Relaxed structures from a DFT study of TaCl5 adsorbed on bare monoclinic ZrO2(-111)

They can include metastable forms and reference structures, such as a clean host or a free molecule. Learned potentials proposed many of the starting structures, and made any amorphous part.

A slab (Cl5O72TaZr36), relaxed in r2SCAN+rVV10 with the first 36 atoms held:
114
Lattice="11.9703 0 0 -4.9808 11.1149 0 0 0 30" pbc="T T F"
O 8.003 3.232 5
O 2.352 6.937 5
O -3.298 10.642 5
O 10.682 0.442 5.446
O 5.032 4.147 5.446
O -0.619 7.852 5.446
O 4.436 0.532 5.537
O -1.214 4.237 5.537
O 5.106 7.942 5.537
O 8.232 0.659 5.926
Zr 9.528 2.347 5.899
O 2.582 4.364 5.926
Zr 3.877 6.052 5.899
O -3.069 8.069 5.926
Zr -1.773 9.757 5.899
O 1.8 2.027 6.142
O 8.12 5.732 6.142
O 2.47 9.437 6.142
Zr 3.832 2.599 6.155
Zr -1.819 6.304 6.155
Zr 4.501 10.009 6.155
Zr 6.307 0.128 6.431
Zr 0.589 0.353 6.428
Zr 0.657 3.833 6.431
Zr 6.909 4.058 6.428
Zr 6.976 7.538 6.431
Zr 1.258 7.763 6.428
O 5.876 2.143 6.948
O 0.226 5.848 6.948
O 6.546 9.553 6.948
O -0.562 2.257 7.149
O 5.758 5.962 7.149
O 0.108 9.667 7.149
O 8.593 3.098 7.498
O 2.943 6.803 7.498
O -2.708 10.508 7.498
O 3.778 2.957 8.134
O -1.876 6.658 8.139
O 4.445 10.379 8.136
O 6.698 0.216 8.514
O 1.043 3.919 8.515
O 7.365 7.628 8.51
O 0.242 0.309 8.745
O 6.561 4.009 8.734
O 0.912 7.716 8.739
Zr 5.543 2.066 9.047
Zr -0.107 5.78 9.049
Zr 6.205 9.487 9.067
O 4.251 0.47 9.198
O -1.398 4.177 9.206
O 4.915 7.881 9.178
Zr -0.291 2.302 9.317
Zr 6.047 6.007 9.281
Zr 0.401 9.709 9.296
Zr 8.615 3.616 9.507
Zr 2.968 7.32 9.52
Zr -2.679 10.981 9.491
O 9.743 1.732 9.623
O 4.093 5.432 9.6
O -1.554 9.127 9.588
Zr 2.812 3.858 9.738
Zr 8.466 0.114 9.773
Zr -2.856 7.54 9.763
O 1.799 1.877 10.052
O 8.095 5.603 10.059
O 2.447 9.303 10.074
O 7.305 1.987 10.297
O 1.645 5.686 10.296
O -3.992 9.385 10.299
O 4.567 2.948 10.656
O -1.085 6.644 10.674
O 5.201 10.319 10.667
O 6.067 6.547 11.294
O 0.424 10.228 11.319
O -0.219 2.825 11.361
O 3.249 7.334 11.649
O -2.364 11.049 11.644
O 8.934 3.685 11.653
O 2.455 3.746 11.834
O 8.112 0.05 11.883
O -3.2 7.479 11.855
Zr 1.544 1.748 12.184
O 0.203 0.191 12.394
Zr 7.673 2.073 12.359
Zr 7.737 5.581 12.36
Zr 2.029 5.748 12.383
Zr 2.115 9.238 12.374
Zr -3.62 9.484 12.412
Zr 4.522 3.326 12.638
O 6.548 3.887 12.585
Zr -1.129 7.019 12.653
O 0.897 7.546 12.651
Zr 5.18 10.734 12.709
O 5.782 1.551 12.94
Zr -1.295 3.598 12.916
Zr 5.126 7.281 12.903
O 6.448 8.962 12.898
Zr -0.492 10.953 12.944
O 0.134 5.162 12.957
O 9.573 1.723 13.158
O 3.91 5.359 13.246
O -1.679 9.027 13.202
O 3.33 1.77 13.26
O -2.345 5.476 13.315
O 3.98 9.132 13.334
O 6.645 6.371 13.792
O 1.027 10.054 13.811
O 0.387 2.394 13.882
Cl -3.12 11.037 15.21
Cl 10.674 0.03 15.35
Ta 0.4 1.808 15.665
Cl -1.407 3.483 15.683
Cl 2.213 3.161 16.136
Cl -0.013 1.546 17.936

A slab (Cl5O72TaZr36), relaxed in r2SCAN+rVV10 with the first 36 atoms held:
114
Lattice="11.9703 0 0 -4.9808 11.1149 0 0 0 30" pbc="T T F"
O 8.003 3.232 5
O 2.352 6.937 5
O -3.298 10.642 5
O 10.682 0.442 5.446
O 5.032 4.147 5.446
O -0.619 7.852 5.446
O 4.436 0.532 5.537
O -1.214 4.237 5.537
O 5.106 7.942 5.537
O 8.232 0.659 5.926
Zr 9.528 2.347 5.899
O 2.582 4.364 5.926
Zr 3.877 6.052 5.899
O -3.069 8.069 5.926
Zr -1.773 9.757 5.899
O 1.8 2.027 6.142
O 8.12 5.732 6.142
O 2.47 9.437 6.142
Zr 3.832 2.599 6.155
Zr -1.819 6.304 6.155
Zr 4.501 10.009 6.155
Zr 6.307 0.128 6.431
Zr 0.589 0.353 6.428
Zr 0.657 3.833 6.431
Zr 6.909 4.058 6.428
Zr 6.976 7.538 6.431
Zr 1.258 7.763 6.428
O 5.876 2.143 6.948
O 0.226 5.848 6.948
O 6.546 9.553 6.948
O -0.562 2.257 7.149
O 5.758 5.962 7.149
O 0.108 9.667 7.149
O 8.593 3.098 7.498
O 2.943 6.803 7.498
O -2.708 10.508 7.498
O 3.778 2.957 8.134
O -1.876 6.658 8.139
O 4.445 10.379 8.136
O 6.698 0.216 8.514
O 1.043 3.919 8.515
O 7.365 7.628 8.51
O 0.242 0.309 8.745
O 6.561 4.009 8.734
O 0.912 7.716 8.739
Zr 5.543 2.066 9.047
Zr -0.107 5.78 9.049
Zr 6.204 9.487 9.067
O 4.251 0.47 9.198
O -1.398 4.177 9.207
O 4.915 7.881 9.179
Zr -0.291 2.302 9.318
Zr 6.047 6.007 9.281
Zr 0.401 9.709 9.296
Zr 8.615 3.616 9.507
Zr 2.968 7.32 9.52
Zr -2.679 10.981 9.491
O 9.742 1.732 9.623
O 4.093 5.432 9.6
O -1.554 9.127 9.589
Zr 2.812 3.858 9.738
Zr 8.466 0.114 9.774
Zr -2.856 7.54 9.762
O 1.799 1.877 10.052
O 8.094 5.603 10.059
O 2.447 9.303 10.075
O 7.305 1.987 10.297
O 1.645 5.686 10.296
O -3.992 9.385 10.299
O 4.567 2.948 10.656
O -1.085 6.644 10.674
O 5.202 10.319 10.667
O 6.066 6.547 11.294
O 0.424 10.227 11.319
O -0.219 2.824 11.361
O 3.249 7.334 11.65
O -2.364 11.049 11.644
O 8.934 3.685 11.654
O 2.455 3.746 11.834
O 8.112 0.049 11.883
O -3.2 7.479 11.855
Zr 1.544 1.748 12.185
O 0.204 0.191 12.397
Zr 7.673 2.073 12.359
Zr 7.737 5.581 12.36
Zr 2.029 5.748 12.383
Zr 2.115 9.238 12.374
Zr -3.62 9.483 12.411
Zr 4.522 3.326 12.639
O 6.548 3.887 12.585
Zr -1.129 7.019 12.653
O 0.896 7.546 12.652
Zr 5.18 10.733 12.709
O 5.782 1.55 12.94
Zr -1.296 3.598 12.917
Zr 5.126 7.28 12.904
O 6.448 8.962 12.898
Zr -0.493 10.953 12.943
O 0.134 5.162 12.957
O 9.573 1.723 13.157
O 3.91 5.359 13.247
O -1.68 9.028 13.203
O 3.329 1.77 13.261
O -2.345 5.476 13.315
O 3.98 9.132 13.334
O 6.645 6.37 13.793
O 1.026 10.054 13.812
O 0.387 2.395 13.883
Cl -3.121 11.042 15.22
Cl 10.673 0.031 15.351
Ta 0.399 1.81 15.666
Cl -1.411 3.483 15.681
Cl 2.208 3.166 16.139
Cl -0.019 1.552 17.937

A slab (Cl5O72TaZr36), relaxed in r2SCAN+rVV10 with the first 36 atoms held:
114
Lattice="11.9703 0 0 -4.9808 11.1149 0 0 0 30" pbc="T T F"
O 8.003 3.232 5
O 2.352 6.937 5
O -3.298 10.642 5
O 10.682 0.442 5.446
O 5.032 4.147 5.446
O -0.619 7.852 5.446
O 4.436 0.532 5.537
O -1.214 4.237 5.537
O 5.106 7.942 5.537
O 8.232 0.659 5.926
Zr 9.528 2.347 5.899
O 2.582 4.364 5.926
Zr 3.877 6.052 5.899
O -3.069 8.069 5.926
Zr -1.773 9.757 5.899
O 1.8 2.027 6.142
O 8.12 5.732 6.142
O 2.47 9.437 6.142
Zr 3.832 2.599 6.155
Zr -1.819 6.304 6.155
Zr 4.501 10.009 6.155
Zr 6.307 0.128 6.431
Zr 0.589 0.353 6.428
Zr 0.657 3.833 6.431
Zr 6.909 4.058 6.428
Zr 6.976 7.538 6.431
Zr 1.258 7.763 6.428
O 5.876 2.143 6.948
O 0.226 5.848 6.948
O 6.546 9.553 6.948
O -0.562 2.257 7.149
O 5.758 5.962 7.149
O 0.108 9.667 7.149
O 8.593 3.098 7.498
O 2.943 6.803 7.498
O -2.708 10.508 7.498
O 3.774 2.958 8.142
O -1.886 6.633 8.131
O 4.441 10.36 8.141
O 6.695 0.214 8.516
O 1.04 3.908 8.521
O 7.356 7.622 8.503
O 0.246 0.312 8.739
O 6.563 4.004 8.735
O 0.912 7.713 8.733
Zr 5.534 2.074 9.057
Zr -0.096 5.772 9.057
Zr 6.203 9.476 9.051
O 4.255 0.472 9.206
O 4.917 7.886 9.22
Zr -0.289 2.295 9.325
O -1.385 4.169 9.278
Zr 6.05 5.998 9.285
Zr 0.397 9.698 9.287
Zr 8.612 3.597 9.514
Zr 2.959 7.298 9.529
Zr -2.68 10.994 9.48
O 9.724 1.722 9.573
O 4.102 5.43 9.593
O -1.569 9.138 9.561
Zr -2.857 7.541 9.742
Zr 8.448 0.122 9.763
Zr 2.812 3.862 9.769
O 1.798 1.887 10.072
O 8.101 5.585 10.069
O 2.457 9.288 10.075
O 7.3 1.982 10.312
O 1.658 5.683 10.291
O -4.011 9.386 10.288
O -1.092 6.713 10.616
O 4.571 2.95 10.679
O 5.257 10.388 10.672
O 6.076 6.529 11.296
O 0.415 10.186 11.309
O -0.285 2.61 11.406
O -2.418 11.025 11.604
O 8.943 3.629 11.682
O 3.22 7.317 11.689
O -3.188 7.471 11.839
O 8.106 0.03 11.857
O 2.454 3.738 11.866
Zr 1.53 1.736 12.215
Zr 7.682 2.031 12.395
Zr 7.727 5.557 12.367
Zr 2.11 9.215 12.373
Zr -3.621 9.469 12.383
Zr 2.02 5.741 12.469
O 6.558 3.857 12.615
O -0.002 5.142 12.557
Zr -1.149 6.993 12.602
O 0.863 7.539 12.647
Zr 4.524 3.292 12.679
Zr 5.192 10.712 12.661
O 0.27 0.194 12.783
O 5.791 1.522 12.949
Zr -1.294 3.603 12.915
Zr 5.123 7.249 12.901
O 6.433 8.951 12.853
Zr -0.5 10.915 12.922
O 3.326 1.656 13.242
O 4.004 5.332 13.169
O -1.743 9.083 13.249
O 9.581 1.624 13.25
O -2.366 5.484 13.315
O 3.991 9.154 13.341
O 6.659 6.38 13.795
O 1.026 10.039 13.804
O 0.7 2.844 13.903
Cl 1.475 5.622 15.108
Cl -1.385 3.68 15.567
Ta 1.075 3.182 15.709
Cl 3.409 3.145 15.797
Cl 0.879 0.959 16.27
Cl 0.767 3.934 17.887

A slab (Cl5O72TaZr36), relaxed in r2SCAN+rVV10 with the first 36 atoms held:
114
Lattice="11.9703 0 0 -4.9808 11.1149 0 0 0 30" pbc="T T F"
O 8.003 3.232 5
O 2.352 6.937 5
O -3.298 10.642 5
O 10.682 0.442 5.446
O 5.032 4.147 5.446
O -0.619 7.852 5.446
O 4.436 0.532 5.537
O -1.214 4.237 5.537
O 5.106 7.942 5.537
O 8.232 0.659 5.926
Zr 9.528 2.347 5.899
O 2.582 4.364 5.926
Zr 3.877 6.052 5.899
O -3.069 8.069 5.926
Zr -1.773 9.757 5.899
O 1.8 2.027 6.142
O 8.12 5.732 6.142
O 2.47 9.437 6.142
Zr 3.832 2.599 6.155
Zr -1.819 6.304 6.155
Zr 4.501 10.009 6.155
Zr 6.307 0.128 6.431
Zr 0.589 0.353 6.428
Zr 0.657 3.833 6.431
Zr 6.909 4.058 6.428
Zr 6.976 7.538 6.431
Zr 1.258 7.763 6.428
O 5.876 2.143 6.948
O 0.226 5.848 6.948
O 6.546 9.553 6.948
O -0.562 2.257 7.149
O 5.758 5.962 7.149
O 0.108 9.667 7.149
O 8.593 3.098 7.498
O 2.943 6.803 7.498
O -2.708 10.508 7.498
O 3.763 2.918 8.142
O -1.884 6.649 8.141
O 4.434 10.355 8.128
O 6.684 0.216 8.514
O 1.035 3.905 8.516
O 7.362 7.609 8.511
O 0.236 0.302 8.721
O 6.566 3.998 8.734
O 0.917 7.716 8.739
Zr 5.525 2.062 9.061
Zr -0.112 5.781 9.054
Zr 6.226 9.474 9.065
O 4.264 0.453 9.285
Zr -0.299 2.28 9.273
O -1.386 4.169 9.265
Zr 6.057 5.99 9.281
O 4.931 7.882 9.252
Zr 0.407 9.7 9.321
O 9.718 1.738 9.549
Zr 8.606 3.601 9.501
O 4.079 5.425 9.544
Zr 2.964 7.3 9.512
Zr -2.68 10.94 9.507
O -1.546 9.119 9.571
Zr 8.448 0.128 9.743
Zr 2.811 3.862 9.749
Zr -2.863 7.55 9.786
O 1.769 1.846 10.049
O 8.127 5.585 10.073
O 2.47 9.298 10.07
O 7.291 1.974 10.325
O 1.644 5.688 10.294
O -3.969 9.396 10.269
O 5.223 10.445 10.604
O 4.577 2.979 10.663
O -1.084 6.682 10.66
O 6.041 6.364 11.285
O -0.306 2.628 11.389
O 0.426 10.077 11.38
O 8.936 3.596 11.652
O 3.204 7.329 11.661
O 2.411 3.715 11.809
O -2.388 11.062 11.759
O 8.126 0.021 11.876
O -3.205 7.448 11.891
Zr 1.466 1.705 12.141
Zr 7.641 2.002 12.409
Zr 7.733 5.564 12.38
Zr 2.009 5.701 12.43
O 6.331 8.88 12.4
Zr 2.133 9.157 12.355
O 0.185 0.172 12.623
Zr -1.133 6.947 12.647
Zr -3.63 9.437 12.592
Zr 5.191 10.643 12.602
Zr 4.585 3.38 12.663
O 6.595 3.83 12.671
O 0.033 5.059 12.696
Zr -1.354 3.529 12.85
Zr 5.123 7.264 12.847
O 0.902 7.465 12.759
O 5.687 1.486 12.873
O 4.004 5.343 13.062
Zr -0.445 10.796 13.083
O -1.578 8.954 13.168
O 9.545 1.704 13.321
O 3.136 1.964 13.431
O -2.358 5.384 13.365
O 4.01 9.12 13.36
O 6.645 6.402 13.768
O 1.125 9.995 13.858
O 0.72 2.494 14.063
Cl 7.784 9.267 14.959
Ta 2.257 2.538 15.116
Cl 1.82 4.957 15.157
Cl 3.226 0.276 15.542
Cl 4.547 3.399 15.459
Cl 1.386 2.258 17.212
